Relaxed structures: Pm-3m YB6(110) on I-43d Bi4Si3O12(110)

6 cells of YB6(110) on 2 of Bi4Si3O12(110), with [1-12] along [001]; the film is strained by +2.3% and +2.3% in the plane and −1.6% along its normal. The learned potential PET-MAD placed the film on the substrate, for up to three pairs of terminations. DFT then relaxed up to 6 Å on each side of the interface, with the rest of the substrate held and the rest of the film rigid, and the same atoms of each slab alone.

The interface (144 B, 40 Bi, 120 O, 30 Si and 24 Y atoms), relaxed in r2SCAN+rVV10:
358
Lattice="5.9114 8.3599 0 -11.8227 8.3599 0 0 0 43.2" pbc="T T F"
O -1.236 4.658 6.614
O -4.192 13.018 6.614
Bi -3.455 4.82 7.329
Bi -6.41 13.18 7.329
O -7.724 11.581 7.573
O 1.143 11.581 7.573
O -0.188 2.297 7.757
O -3.144 10.657 7.757
Si -0.736 3.811 7.888
Si -3.691 12.171 7.888
Bi -8.194 7.048 8.23
Bi 0.673 7.048 8.23
O -7.641 9.061 8.481
O 1.226 9.061 8.481
O -2.216 3.698 8.653
O -4.374 8.1 8.729
O 4.493 8.1 8.729
O -5.171 12.058 8.653
O 0.283 4.697 8.835
Si -8.014 10.589 8.828
Si 0.853 10.589 8.828
O -2.673 13.057 8.835
Bi 0.358 1.004 9.276
O -6.477 6.398 9.257
O 2.39 6.398 9.257
Bi -2.597 9.363 9.276
O -9.592 10.727 9.265
O -0.724 10.727 9.265
O -4.009 5.55 9.41
O -6.965 13.91 9.41
Si -4.938 6.907 9.633
Si 3.929 6.907 9.633
O -9.375 7.369 9.948
O -0.508 7.369 9.948
O -7.22 11.001 10.214
O 1.647 11.001 10.214
Bi 1.614 4.24 10.515
Bi -1.341 12.6 10.515
Bi -2.781 4.132 10.8
Bi -5.736 12.492 10.8
O 0.068 2.558 11.014
O -2.888 10.918 11.014
O -5.048 7.352 11.197
O 3.819 7.352 11.197
Si -9.602 6.8 11.467
Si -0.735 6.8 11.467
O 0.095 5.418 11.706
O -2.313 6.495 11.673
Bi -6.936 9.034 11.733
Bi 1.931 9.034 11.733
O -2.861 13.778 11.706
O -5.269 14.855 11.673
O -2.307 2.07 12.005
O -5.262 10.43 12.005
O -4.351 4.595 12.257
O -7.307 12.955 12.257
Si -0.73 2.074 12.395
Si -3.685 10.434 12.395
O -9.065 7.901 12.547
O -0.198 7.901 12.547
O -0.198 0.612 12.811
O -3.153 8.972 12.811
Bi -3.955 6.947 13.022
Bi 4.912 6.947 13.022
O 2.121 4.018 13.061
O -7.96 10.407 13.092
O 0.907 10.407 13.092
O -0.835 12.378 13.061
Si -5.172 3.658 13.29
Si -8.128 12.017 13.29
O -6.109 8.207 13.606
O 2.758 8.207 13.606
O -0.571 3.067 13.68
O -3.526 11.426 13.68
Bi 0.479 4.916 14.195
Bi -9.866 9.096 14.195
Bi -0.999 9.096 14.195
Bi -2.477 13.275 14.195
O -2.049 7.247 14.709
O -5.004 15.606 14.709
O -4.631 4.027 14.783
O -7.587 12.387 14.783
Si -6.65 7.837 15.1
Si 2.217 7.837 15.1
O -6.482 6.228 15.298
O 2.385 6.228 15.298
O -8.224 8.198 15.328
O 0.643 8.198 15.328
Bi -2.477 2.767 15.368
Bi -5.432 11.127 15.368
O -1.676 4.792 15.578
O -4.631 13.152 15.578
O 1.28 3.721 15.843
O -1.676 12.081 15.843
Si -2.217 6.27 16.005
Si -5.172 14.63 16.005
O -5.786 8.717 16.166
O 3.081 8.717 16.166
O -3.791 6.287 16.431
O -6.746 14.647 16.431
Bi -5.433 4.857 16.642
Bi 3.434 4.857 16.642
O -0.835 2.234 16.712
O -10.219 9.609 16.681
O -1.352 9.609 16.681
O -3.791 10.594 16.712
Si 0.739 2.613 16.91
Si -2.217 10.972 16.91
O -3.526 3.246 17.226
O -6.482 11.606 17.226
O -1.352 6.754 17.3
O -4.308 15.114 17.3
Bi -8.826 8.36 17.815
Bi -4.392 8.36 17.815
Bi 0.041 8.36 17.815
Bi 4.475 8.36 17.815
O -5.786 6.754 18.329
O 3.081 6.754 18.329
O 0.907 3.246 18.403
O -2.049 11.606 18.403
Si -3.695 2.612 18.72
Si -6.65 10.972 18.72
O -5.786 9.609 18.948
O 3.081 9.609 18.948
O -8.224 10.594 18.918
O 0.643 10.594 18.918
Bi -0.999 4.857 18.988
Bi -3.955 13.217 18.988
O -8.224 6.287 19.198
O 0.643 6.288 19.198
O -10.166 8.643 19.496
O -1.302 8.729 19.478
Si -6.658 6.28 19.634
Si 2.217 6.267 19.648
O -6.078 12.148 19.685
O -3.178 3.685 19.849
O -6.113 4.801 20.065
O 2.765 4.797 20.078
O -2.175 6.252 20.239
Bi -1.017 11.164 20.238
O -5.148 14.507 20.238
Bi 1.923 2.749 20.253
O -3.732 8.356 20.304
O 5.203 8.255 20.419
Si -2.194 7.856 20.522
Si -5.065 16.108 20.6
O -6.466 7.276 20.911
O 2.42 7.256 20.919
O -3.101 12.48 20.856
O -0.271 3.909 20.968
Bi 3.457 9.017 21.323
Bi -5.507 9.123 21.338
O -7.775 11.151 21.407
Bi -6.834 13.124 21.392
Bi -3.926 4.924 21.516
O -1.596 8.195 22.025
O -10.337 7.882 22.062
O 1.055 11.331 22.232
O -5.298 11.979 22.373
Si -3.682 12.152 22.355
Si -0.799 3.837 22.514
O -3.084 10.634 22.582
O -2.181 4.682 22.672
Si -8.25 10.594 22.846
Bi -8.482 6.892 22.904
O -4.519 8.032 22.961
O -9.858 10.715 22.958
O -1.141 2.339 23.075
O -7.49 9.197 23.096
O 1.885 8.996 23.329
O 4.282 7.786 23.425
O -3.195 13.215 23.448
O 0.23 4.531 23.625
Si 1.051 10.41 23.557
Bi -2.367 9.1 23.709
Bi 0.738 6.857 23.831
O -7.817 11.735 23.95
O 2.665 5.733 24.061
O -4.126 5.817 24.177
Si -5.033 7.159 24.248
O -0.401 10.087 24.244
Si 4.05 6.536 24.421
O -6.618 6.82 24.426
Y 3.795 9.599 24.65
Y 1.911 3.627 24.721
O 1.916 10.986 24.842
Bi -10.295 8.581 24.883
Bi -6.021 10.718 24.903
O -6.466 14.124 24.892
Bi -2.533 4.857 25.336
O -4.822 8.238 25.475
O 3.536 7.316 25.846
B 0.737 7.242 26.29
B 2.236 7.882 26.447
Y -7.048 7.225 26.559
B -9.086 9.921 26.552
Y 0.471 10.613 26.576
Y -5.215 14.006 26.648
B -7.512 10.333 26.67
B -5.587 4.979 26.831
B -1.128 12.78 26.755
B 0.115 1.157 26.901
B -1.798 6.733 26.904
B -3.609 11.932 26.863
Y -3.458 8.94 26.997
B -5.074 11.394 27.015
B -3.244 6.223 27.122
B -0.627 7.879 27.119
B 1.34 2.221 27.199
B -0.23 6.123 27.213
B 2.913 9.15 27.222
B 4.508 9.188 27.214
B -6.723 11.762 27.237
B -2.66 13.251 27.207
B -2.068 11.525 27.295
B -4.021 4.69 27.363
B 3.793 7.597 27.378
B -10.151 8.817 27.371
B -4.82 6.251 27.468
B -6.033 10.122 27.467
B 0.899 3.309 28.403
B 0.236 4.931 28.389
B 4.173 6.327 28.424
B -7.13 12.997 28.352
B -3.05 14.368 28.438
B -3.611 3.52 28.491
B -9.614 7.673 28.478
B -1.004 8.849 28.466
B 2.783 10.226 28.469
B -1.685 10.474 28.546
B -5.125 7.371 28.616
B -5.636 9.029 28.608
Y 1.412 7.403 28.914
Y -8.504 10.594 29.068
B -2.159 3.044 29.34
B -0.588 3.636 29.299
B 1.722 4.561 29.311
B 3.299 5.09 29.315
B -6.134 14.169 29.295
B -4.542 14.717 29.343
Y -6.359 4.821 29.427
Y -2.22 5.824 29.424
B -8.119 7.26 29.371
B -2.525 9.163 29.431
B -0.196 10.091 29.408
B 1.363 10.672 29.413
Y -0.224 0.333 29.465
B -6.549 7.827 29.5
B -4.144 8.601 29.488
Y -4.229 11.626 29.541
B -7.041 12.957 30.149
B 0.885 3.245 30.17
B 0.272 4.874 30.204
B 4.254 6.28 30.177
B -9.594 7.623 30.225
B -1.031 8.777 30.223
B 2.854 10.17 30.208
B -3.069 14.34 30.205
B -3.596 3.477 30.253
B -5.06 7.383 30.316
B -5.614 9.045 30.317
B -1.655 10.419 30.28
B 1.303 2.097 31.32
B 3.861 7.398 31.34
B -0.651 7.644 31.34
B -9.95 8.788 31.343
B 3.259 9.036 31.333
B -6.61 11.842 31.322
B -2.644 13.222 31.339
B -4.007 4.609 31.362
B -0.094 6 31.35
B -4.616 6.24 31.366
B -6.005 10.208 31.366
B -2.06 11.565 31.371
B 0.407 0.84 32.223
B -5.504 5.02 32.223
B -3.139 5.857 32.219
B -1.564 6.414 32.223
B 0.802 7.25 32.219
B 2.377 7.807 32.223
B 4.743 8.643 32.219
B -9.05 10.037 32.219
B -7.475 10.594 32.223
B -5.109 11.43 32.219
B -3.534 11.987 32.223
B -1.169 12.823 32.219
Y -1.346 3.523 32.376
Y 2.594 4.916 32.376
Y -7.258 7.703 32.376
Y -3.317 9.096 32.376
Y 0.624 10.489 32.376
Y -5.287 14.669 32.376
B 1.302 2.09 33.077
B -4.026 4.623 33.09
B -0.085 6.016 33.09
B -4.61 6.27 33.077
B 3.856 7.41 33.09
B -0.669 7.663 33.077
B -9.937 8.803 33.09
B 3.272 9.056 33.077
B -5.996 10.196 33.09
B -2.055 11.589 33.09
B -6.58 11.843 33.077
B -2.639 13.236 33.077
B 0.905 3.244 34.171
B -3.612 3.484 34.188
B 0.329 4.877 34.188
B 4.27 6.271 34.188
B -5.006 7.424 34.171
B -9.523 7.664 34.188
B -1.065 8.818 34.171
B -5.582 9.057 34.188
B 2.876 10.211 34.171
B -1.641 10.451 34.188
B -6.976 12.998 34.171
B -3.036 14.391 34.171
B -2.14 3.081 35.045
B -0.56 3.639 35.048
B 1.801 4.474 35.045
B 3.381 5.033 35.048
B -8.052 7.261 35.045
B -6.471 7.819 35.048
B -4.111 8.655 35.045
B -2.531 9.213 35.048
B -0.17 10.048 35.045
B 1.41 10.606 35.048
B -6.081 14.228 35.045
B -4.501 14.786 35.048
Y -0.365 0.581 35.223
Y -6.277 4.761 35.223
Y -2.336 6.155 35.223
Y 1.605 7.548 35.223
Y -8.247 10.335 35.223
Y -4.306 11.728 35.223
B 0.903 3.253 35.957
B -3.603 3.464 35.967
B 0.338 4.858 35.967
B 4.279 6.251 35.967
B -5.008 7.433 35.957
B -9.514 7.644 35.967
B -1.067 8.826 35.957
B -5.573 9.038 35.967
B 2.874 10.22 35.957
B -1.632 10.431 35.967
B -6.979 13.006 35.957
B -3.038 14.4 35.957
B 1.36 1.964 36.769
B -4.06 4.757 36.773
B -4.551 6.144 36.769
B -0.119 6.15 36.773
B -0.611 7.538 36.769
B 3.822 7.544 36.773
B -9.971 8.937 36.773
B 3.33 8.931 36.769
B -6.03 10.33 36.773
B -6.522 11.717 36.769
B -2.089 11.724 36.773
B -2.581 13.111 36.769

The strained slab of Pm-3m YB6(110) alone (144 B and 24 Y atoms), relaxed in r2SCAN+rVV10:
168
Lattice="5.9114 8.3599 0 -11.8227 8.3599 0 0 0 23.04" pbc="T T F"
B 0.235 0.421 6.487
B -5.744 4.796 6.494
B -3.198 5.475 6.49
B -1.734 5.992 6.486
B 0.675 7.063 6.49
B 2.139 7.58 6.494
B 4.683 8.263 6.49
B -9.177 9.851 6.489
B -7.713 10.368 6.494
B -5.169 11.051 6.49
B -3.705 11.569 6.487
B -1.296 12.639 6.489
Y -1.603 3.298 6.649
Y 2.515 4.193 6.65
Y -7.337 6.98 6.65
Y -3.575 8.876 6.648
Y 0.546 9.762 6.649
Y -5.544 14.446 6.649
B 1.073 1.802 6.945
B -0.164 5.683 6.949
B -0.898 7.374 6.945
B -10.016 8.471 6.949
B -2.134 11.258 6.949
B -2.868 12.949 6.945
B -4.225 4.249 6.961
B -4.715 6.023 6.958
B 3.657 7.036 6.96
B 3.166 8.808 6.957
B -6.195 9.823 6.96
B -6.686 11.596 6.957
B 0.726 2.876 8.211
B -3.818 3.19 8.219
B 0.193 4.608 8.214
B 4.064 5.977 8.219
B -5.115 7.081 8.217
B -9.659 7.396 8.214
B -1.245 8.449 8.21
B -5.789 8.764 8.218
B 2.766 9.867 8.217
B -1.777 10.183 8.213
B -7.086 12.654 8.217
B -3.215 14.023 8.211
Y -0.611 0.467 9.078
B -2.319 2.81 9.122
B -0.731 3.371 9.122
B 1.654 4.112 9.118
B 3.241 4.673 9.124
Y -2.582 6.043 9.076
B -8.198 6.899 9.118
Y 1.528 7.018 9.08
B -6.611 7.46 9.124
B -4.289 8.384 9.122
B -2.702 8.946 9.121
B -0.316 9.685 9.118
Y -8.325 9.805 9.08
B 1.271 10.245 9.124
Y -4.552 11.615 9.077
Y -0.442 12.59 9.078
B -6.26 13.957 9.122
B -4.672 14.519 9.122
B 0.733 2.895 9.957
B -3.795 3.166 9.966
B 0.199 4.578 9.962
B 4.087 5.953 9.966
B -5.129 7.096 9.964
B -9.654 7.365 9.962
B -1.237 8.468 9.957
B -5.765 8.74 9.966
B 2.753 9.882 9.964
B -1.771 10.152 9.962
B -7.099 12.669 9.964
B -3.208 14.042 9.957
B 1.151 1.771 11.071
B -4.178 4.306 11.074
B -0.21 5.707 11.074
B -4.736 5.961 11.073
B 3.704 7.093 11.074
B -0.82 7.345 11.071
B -10.062 8.494 11.074
B 3.146 8.747 11.073
B -6.148 9.879 11.074
B -2.18 11.28 11.073
B -6.707 11.534 11.073
B -2.79 12.918 11.071
B 0.272 0.536 11.946
B -5.639 4.715 11.946
B -3.274 5.552 11.942
B -1.698 6.109 11.946
B 0.667 6.945 11.942
B 2.243 7.502 11.946
B 4.608 8.338 11.942
B -9.185 9.732 11.942
B -7.61 10.289 11.946
B -5.244 11.125 11.942
B -3.669 11.682 11.946
B -1.303 12.518 11.942
Y -1.481 3.218 12.098
Y 2.46 4.611 12.098
Y -7.392 7.398 12.098
Y -3.451 8.791 12.098
Y 0.489 10.184 12.098
Y -5.422 14.364 12.098
B 1.167 1.785 12.8
B -4.16 4.318 12.813
B -0.22 5.711 12.813
B -4.744 5.965 12.8
B 3.721 7.105 12.813
B -0.804 7.358 12.8
B -10.072 8.498 12.813
B 3.137 8.752 12.8
B -6.131 9.891 12.813
B -2.19 11.285 12.813
B -6.715 11.538 12.8
B -2.774 12.931 12.8
B 0.771 2.939 13.894
B -3.746 3.179 13.911
B 0.195 4.572 13.911
B 4.136 5.966 13.911
B -5.141 7.119 13.894
B -9.658 7.359 13.911
B -1.2 8.513 13.894
B -5.717 8.752 13.911
B 2.741 9.906 13.894
B -1.776 10.146 13.911
B -7.111 12.693 13.894
B -3.17 14.086 13.894
B -2.275 2.776 14.768
B -0.695 3.334 14.77
B 1.666 4.17 14.768
B 3.246 4.728 14.77
B -8.186 6.956 14.768
B -6.606 7.515 14.77
B -4.245 8.35 14.768
B -2.665 8.908 14.77
B -0.305 9.743 14.768
B 1.276 10.301 14.77
B -6.216 13.923 14.768
B -4.636 14.481 14.77
Y -2.471 5.85 14.945
Y 1.47 7.243 14.945
Y 5.411 8.636 14.945
Y -8.382 10.03 14.945
Y -4.441 11.423 14.945
Y -0.5 12.816 14.945
B 0.769 2.948 15.68
B -3.737 3.159 15.689
B 0.203 4.553 15.689
B 4.144 5.946 15.689
B -5.143 7.128 15.68
B -9.649 7.34 15.689
B -1.202 8.522 15.68
B -5.708 8.733 15.689
B 2.739 9.915 15.68
B -1.767 10.126 15.689
B -7.113 12.701 15.68
B -3.172 14.095 15.68
B -4.195 4.452 16.496
B -4.686 5.839 16.491
B -0.254 5.846 16.496
B -0.745 7.233 16.491
B 3.687 7.239 16.496
B -10.106 8.632 16.496
B 3.196 8.626 16.491
B -10.598 10.019 16.491
B -6.165 10.025 16.496
B -6.657 11.412 16.491
B -2.224 11.419 16.496
B -2.716 12.806 16.491

The interface (144 B, 40 Bi, 120 O, 30 Si and 24 Y atoms), relaxed in r2SCAN+rVV10:
358
Lattice="5.9114 8.3599 0 -11.8227 8.3599 0 0 0 43.2" pbc="T T F"
O -1.236 4.658 6.764
O -4.192 13.018 6.764
Bi -3.455 4.82 7.479
Bi -6.41 13.18 7.479
O -7.724 11.581 7.723
O 1.143 11.581 7.723
O -0.188 2.297 7.907
O -3.144 10.657 7.907
Si -0.736 3.811 8.038
Si -3.691 12.171 8.038
Bi -8.194 7.048 8.38
Bi 0.673 7.048 8.38
O -7.641 9.061 8.631
O 1.226 9.061 8.631
O -2.216 3.698 8.803
O -5.171 12.058 8.803
O -4.374 8.1 8.878
O 4.493 8.1 8.878
O 0.283 4.697 8.985
Si -8.014 10.589 8.978
Si 0.853 10.589 8.978
O -2.673 13.057 8.985
Bi 0.358 1.004 9.426
O -6.477 6.398 9.407
O 2.39 6.398 9.407
Bi -2.597 9.363 9.426
O -9.592 10.727 9.415
O -0.724 10.727 9.415
O -4.009 5.55 9.56
O -6.965 13.91 9.56
Si -4.938 6.907 9.783
Si 3.929 6.907 9.783
O -9.375 7.369 10.098
O -0.508 7.369 10.098
O -7.22 11.001 10.364
O 1.647 11.001 10.364
Bi 1.614 4.24 10.665
Bi -1.341 12.6 10.665
Bi -2.781 4.132 10.95
Bi -5.736 12.492 10.95
O 0.068 2.558 11.164
O -2.888 10.918 11.164
O -5.048 7.352 11.346
O 3.819 7.352 11.346
Si -9.602 6.8 11.617
Si -0.735 6.8 11.617
O -2.313 6.495 11.822
O -5.269 14.855 11.822
O 0.095 5.418 11.855
Bi -6.936 9.034 11.883
Bi 1.931 9.034 11.883
O -2.861 13.778 11.855
O -2.307 2.07 12.155
O -5.262 10.43 12.155
O -4.351 4.595 12.407
O -7.307 12.955 12.407
Si -0.73 2.074 12.544
Si -3.685 10.434 12.544
O -9.065 7.901 12.696
O -0.198 7.901 12.696
O -0.198 0.612 12.961
O -3.153 8.972 12.961
O 2.121 4.018 13.211
Bi -3.955 6.947 13.171
Bi 4.912 6.947 13.171
O -7.96 10.407 13.241
O 0.907 10.407 13.241
O -0.835 12.378 13.211
Si -5.172 3.658 13.44
Si -8.128 12.017 13.44
O -0.571 3.067 13.83
O -6.109 8.207 13.756
O 2.758 8.207 13.756
O -3.526 11.426 13.83
Bi 0.479 4.916 14.344
Bi -9.866 9.096 14.344
Bi -0.999 9.096 14.344
Bi -2.477 13.275 14.344
O -4.631 4.027 14.933
O -2.049 7.247 14.859
O -7.587 12.387 14.933
O -5.004 15.606 14.859
Si -6.65 7.837 15.249
Si 2.217 7.837 15.249
O -6.482 6.228 15.447
O 2.385 6.228 15.447
Bi -2.477 2.767 15.517
O -8.224 8.198 15.478
O 0.643 8.198 15.478
Bi -5.432 11.127 15.517
O -1.676 4.792 15.728
O -4.631 13.152 15.728
O 1.28 3.721 15.993
O -1.676 12.081 15.993
Si -2.217 6.27 16.154
Si -5.172 14.63 16.154
O -5.786 8.717 16.316
O 3.081 8.717 16.316
O -3.791 6.287 16.581
O -6.746 14.647 16.581
Bi -5.433 4.857 16.791
Bi 3.434 4.857 16.791
O -10.219 9.609 16.831
O -1.352 9.609 16.831
O -0.835 2.234 16.861
O -3.791 10.594 16.861
Si 0.739 2.613 17.059
Si -2.217 10.972 17.059
O -3.526 3.246 17.376
O -1.352 6.754 17.45
O -6.482 11.606 17.376
O -4.308 15.114 17.45
Bi -8.826 8.36 17.964
Bi -4.392 8.36 17.964
Bi 0.041 8.36 17.964
Bi 4.475 8.36 17.964
O -5.786 6.754 18.479
O 3.081 6.754 18.479
O 0.907 3.246 18.553
O -2.049 11.606 18.553
Si -3.695 2.612 18.869
Si -6.65 10.972 18.869
Bi -0.999 4.857 19.137
O -5.786 9.609 19.098
O 3.081 9.609 19.098
O -8.224 10.594 19.067
O 0.643 10.594 19.067
Bi -3.955 13.217 19.137
O -8.224 6.287 19.348
O 0.643 6.288 19.348
Si -6.648 6.276 19.749
O -10.163 8.71 19.677
O -1.297 8.69 19.723
Si 2.196 6.331 19.797
O -3.201 3.741 19.922
O -6.108 12.065 19.933
O -6.114 4.842 20.264
O 2.759 4.885 20.346
Bi 1.963 2.807 20.419
Bi -0.975 11.155 20.415
O 5.126 8.208 20.477
O -4.976 14.568 20.497
O -2.017 6.209 20.59
O -3.739 8.239 20.558
Si -11.035 7.818 20.748
Si -2.169 7.817 20.785
O -0.175 3.94 20.931
O 2.144 7.512 20.887
O -6.531 7.401 20.954
O -2.991 12.493 20.959
Bi -5.435 9.274 21.497
Bi 3.434 8.978 21.592
Bi -3.888 4.824 21.735
Bi -6.86 13.144 21.715
O -7.756 11.237 22.194
O -10.483 8.121 22.254
Si -0.752 3.575 22.405
O -1.657 8.155 22.354
O 0.711 11.525 22.436
O -5.134 12.1 22.548
Si -3.519 12.12 22.455
O -2.353 3.65 22.578
Bi -8.061 6.838 22.566
O -3.039 10.556 22.616
O -0.324 2.027 22.675
O 3.848 7.286 22.839
O -7.373 8.84 23.103
O -4.54 8.31 23.297
O 1.158 9.091 23.317
O -6.244 6.148 23.397
Bi 0.363 7.063 23.362
O -0.106 4.605 23.501
Si -7.862 10.342 23.569
O -2.9 13.125 23.551
Si 0.808 10.599 23.749
O -3.625 5.965 23.978
Si -4.937 6.859 23.96
Bi -2.606 9.126 24.048
Bi -11.094 9.207 24.124
O -9.376 10.392 24.077
Si 3.83 6.651 24.298
O -7.264 13.569 24.278
O -0.629 10.636 24.671
O -6.78 10.772 24.71
O 2.221 6.606 24.827
O 1.869 11.107 24.905
Bi -4.984 13.332 24.921
Bi -1.427 4.717 25.241
O 4.76 7.668 25.175
O -5.353 7.413 25.517
B -6.376 10.88 26.035
B -0.173 6.723 26.111
B 1.511 6.75 26.09
B -0.387 10.929 26.063
B 1.343 11.092 26.202
B -6.385 15.586 26.337
B -4.806 11.283 26.417
B -0.317 2.735 26.472
B -4.806 15.272 26.464
B 1.179 2.697 26.557
B -6.193 6.733 26.572
B -4.637 6.691 26.66
B -1.612 11.054 27.225
B -3.192 6.838 27.34
B -7.612 6.878 27.329
B -1.432 6.893 27.294
B -7.514 10.944 27.3
B -9.236 11.045 27.337
B -3.413 11.131 27.298
B -1.666 2.645 27.39
B -3.417 2.748 27.424
B -9.354 6.868 27.365
B 2.563 6.873 27.397
B 4.315 6.968 27.511
B -2.477 9.825 28.139
Y 0.636 4.736 28.196
B -2.351 5.638 28.244
B 3.486 5.627 28.231
B -8.431 8.12 28.241
B -2.408 8.146 28.177
Y -5.331 9.267 28.174
B -8.412 9.791 28.245
B -8.313 12.296 28.182
B -2.455 12.318 28.191
B -2.501 13.987 28.242
B -2.438 3.954 28.266
Y -5.642 4.877 28.344
B 3.343 8.137 28.309
Y 0.429 8.901 28.322
Y -11.327 9.027 28.262
B 3.35 9.816 28.286
Y -5.222 13.164 28.35
B -1.561 11.056 29.031
B 2.533 6.825 29.144
B -9.283 6.865 29.135
B -7.545 6.882 29.118
B -3.236 6.892 29.105
B -1.497 6.921 29.075
B -9.214 11.083 29.115
B -7.461 11.051 29.062
B -3.306 11.08 29.093
B -1.632 2.676 29.154
B -3.361 2.754 29.157
B 4.256 6.89 29.204
B -0.385 2.693 30.229
B 1.379 2.723 30.23
B -6.293 6.89 30.207
B -4.505 6.893 30.208
B -0.361 6.906 30.237
B -6.273 11.066 30.207
B -4.512 11.079 30.232
B -0.391 11.052 30.207
B 1.352 11.089 30.248
B -4.57 15.243 30.242
B 1.356 6.849 30.254
B -6.321 15.257 30.261
B 0.499 1.455 31.104
B -5.443 3.961 31.106
B 0.483 3.959 31.106
Y -2.447 4.759 31.132
B -5.418 5.637 31.09
B 0.475 5.631 31.112
B -11.334 8.143 31.11
B -5.411 8.138 31.075
B 0.506 8.142 31.112
Y -8.358 8.876 31.062
Y -2.445 9.018 31.116
B -5.414 9.813 31.093
B 0.495 9.814 31.095
B -5.424 12.322 31.106
Y -2.475 13.101 31.107
Y -8.311 13.168 31.123
B -5.431 13.993 31.115
Y 3.406 8.963 31.159
B -0.393 2.704 31.971
B 1.355 2.71 31.974
B -6.305 6.884 31.971
B -4.556 6.89 31.974
B -0.394 6.884 31.971
B 1.355 6.89 31.974
B -6.305 11.064 31.971
B -4.556 11.07 31.974
B -0.393 11.064 31.971
B 1.355 11.07 31.974
B -6.305 15.244 31.971
B -4.556 15.25 31.974
B -3.36 2.705 33.078
B -1.597 2.703 33.075
B -9.272 6.885 33.078
B -7.509 6.883 33.075
B -3.36 6.885 33.078
B -1.597 6.883 33.075
B 2.551 6.885 33.078
B 4.314 6.883 33.075
B -9.272 11.065 33.078
B -7.509 11.063 33.075
B -3.36 11.065 33.078
B -1.597 11.063 33.075
B -2.474 3.956 33.904
Y -5.16 4.815 33.886
Y 0.752 4.815 33.886
B -2.475 5.629 33.9
B 3.437 5.629 33.9
B -8.386 8.136 33.904
B -2.474 8.136 33.904
B 3.437 8.136 33.904
Y -11.071 8.995 33.886
Y -5.16 8.995 33.886
Y 0.752 8.995 33.886
B -8.386 9.809 33.9
B -2.475 9.809 33.9
B 3.437 9.809 33.9
B -8.386 12.316 33.904
B -2.474 12.316 33.904
Y -5.16 13.175 33.886
B -2.475 13.989 33.9
B -3.377 2.704 34.842
B -1.608 2.702 34.814
B -9.288 6.884 34.842
B -7.52 6.882 34.814
B -3.376 6.884 34.842
B -1.608 6.882 34.814
B 2.535 6.884 34.842
B 4.303 6.882 34.814
B -9.288 11.064 34.842
B -7.52 11.062 34.814
B -3.377 11.064 34.842
B -1.608 11.062 34.814
B 1.338 2.698 36.009
B -4.573 6.878 36.009
B 1.338 6.878 36.009
B -4.573 11.058 36.009
B 1.338 11.058 36.009
B -4.573 15.238 36.009
B -0.481 2.697 36.064
B -6.392 6.877 36.064
B -0.481 6.877 36.064
B -6.392 11.057 36.064
B -0.481 11.057 36.064
B -6.392 15.237 36.064
Y -2.194 4.794 36.326
Y -8.105 8.974 36.326
Y -2.194 8.974 36.326
Y 3.718 8.974 36.326
Y -8.105 13.154 36.326
Y -2.194 13.154 36.326
B 0.446 1.379 36.506
B -5.464 4.019 36.504
B 0.447 4.019 36.504
B -5.466 5.559 36.506
B 0.446 5.559 36.506
B -11.376 8.199 36.504
B -5.464 8.199 36.504
B 0.447 8.199 36.504
B -5.466 9.739 36.506
B 0.446 9.739 36.506
B -5.464 12.379 36.504
B -5.466 13.919 36.506
